Relaxed structures: P63/mmc Co(0001) on Pm-3m YZn(111)

4 cells of Co(0001) on 1 of YZn(111), with [2-1-10] along [10-1]; the film is strained by +1.9% and +1.9% in the plane and −2.1% along its normal. The learned potential PET-MAD placed the film on the substrate, for up to three pairs of terminations. DFT then relaxed up to 6 Å on each side of the interface, with the rest of the substrate held and the rest of the film rigid, and the same atoms of each slab alone.

The interface (Co24Y6Zn6), relaxed in r2SCAN+rVV10:
36
Lattice="5.0246 0 0 -2.5123 4.3514 0 0 0 35.84" pbc="T T F"
Y 2.509 4.349 6.64
Zn -0.001 2.898 7.522
Y 2.515 1.448 8.572
Zn 0.002 0 9.598
Y -0.001 2.899 10.645
Zn 2.512 1.45 11.651
Y 5.022 0.003 12.634
Zn 0.001 2.903 13.688
Y 2.511 1.455 14.599
Zn -0.003 0.007 15.732
Y -0.002 2.91 16.936
Zn 2.509 1.462 17.478
Co -0.003 0.018 19.354
Co 2.513 0.012 19.47
Co -1.255 2.191 19.47
Co 1.251 2.194 19.465
Co 1.235 0.739 21.368
Co 3.771 0.74 21.369
Co -0.008 2.921 21.382
Co 2.503 2.937 21.368
Co 0.004 0.014 23.426
Co 2.517 0.015 23.417
Co -1.253 2.188 23.417
Co 1.263 2.187 23.419
Co 1.255 0.742 25.368
Co 3.767 0.742 25.368
Co -0.002 2.918 25.368
Co 2.511 2.918 25.368
Co -0.001 0.017 27.328
Co 2.511 0.017 27.328
Co -1.258 2.192 27.328
Co 1.255 2.192 27.328
Co 1.255 0.742 29.288
Co 3.767 0.742 29.288
Co -0.002 2.918 29.288
Co 2.511 2.918 29.288

The strained slab of P63/mmc Co(0001) alone (Co24), relaxed in r2SCAN+rVV10:
24
Lattice="5.0246 0 0 -2.5123 4.3514 0 0 0 23.04" pbc="T T F"
Co -0.006 0.021 6.615
Co 2.506 0.021 6.615
Co -1.262 2.197 6.615
Co 1.25 2.197 6.615
Co 1.24 0.752 8.514
Co 3.752 0.752 8.514
Co -0.016 2.928 8.514
Co 2.496 2.928 8.514
Co 0.006 0.014 10.554
Co 2.518 0.014 10.554
Co -1.25 2.19 10.554
Co 1.262 2.19 10.554
Co 1.253 0.745 12.5
Co 3.765 0.745 12.5
Co -0.003 2.92 12.5
Co 2.509 2.92 12.5
Co -0.003 0.019 14.46
Co 2.509 0.019 14.46
Co -1.26 2.195 14.46
Co 1.253 2.195 14.46
Co 1.253 0.745 16.421
Co 3.765 0.745 16.421
Co -0.003 2.92 16.421
Co 2.509 2.92 16.421

The interface (Co24Y6Zn6), relaxed in r2SCAN+rVV10:
36
Lattice="5.0246 0 0 -2.5123 4.3514 0 0 0 35.84" pbc="T T F"
Zn 0 2.901 6.765
Y 2.513 1.448 7.419
Zn 2.51 4.349 8.338
Y -0.001 2.898 9.514
Zn 2.514 1.452 10.504
Y 0 0 11.529
Zn -0.009 2.906 12.58
Y 2.521 1.444 13.72
Zn -2.496 4.341 14.372
Y 0.011 2.893 15.638
Zn 2.527 1.439 17.229
Y -2.501 4.341 17.221
Co 0.002 2.891 18.898
Co 1.292 0.733 19.412
Co 3.742 0.731 19.409
Co 2.516 2.855 19.411
Co -1.21 2.186 21.279
Co 1.223 2.186 21.279
Co 0.006 4.292 21.28
Co 2.517 4.34 21.282
Co 1.26 0.717 23.277
Co 3.766 0.717 23.279
Co -0.001 2.892 23.335
Co 2.513 2.887 23.277
Co 1.258 2.165 25.245
Co 3.771 2.165 25.245
Co 0.002 4.341 25.245
Co 2.515 4.341 25.245
Co 1.258 0.714 27.205
Co 3.771 0.714 27.205
Co 0.002 2.89 27.205
Co 2.515 2.89 27.205
Co 1.258 2.165 29.165
Co 3.771 2.165 29.165
Co 0.002 4.341 29.165
Co 2.515 4.341 29.165
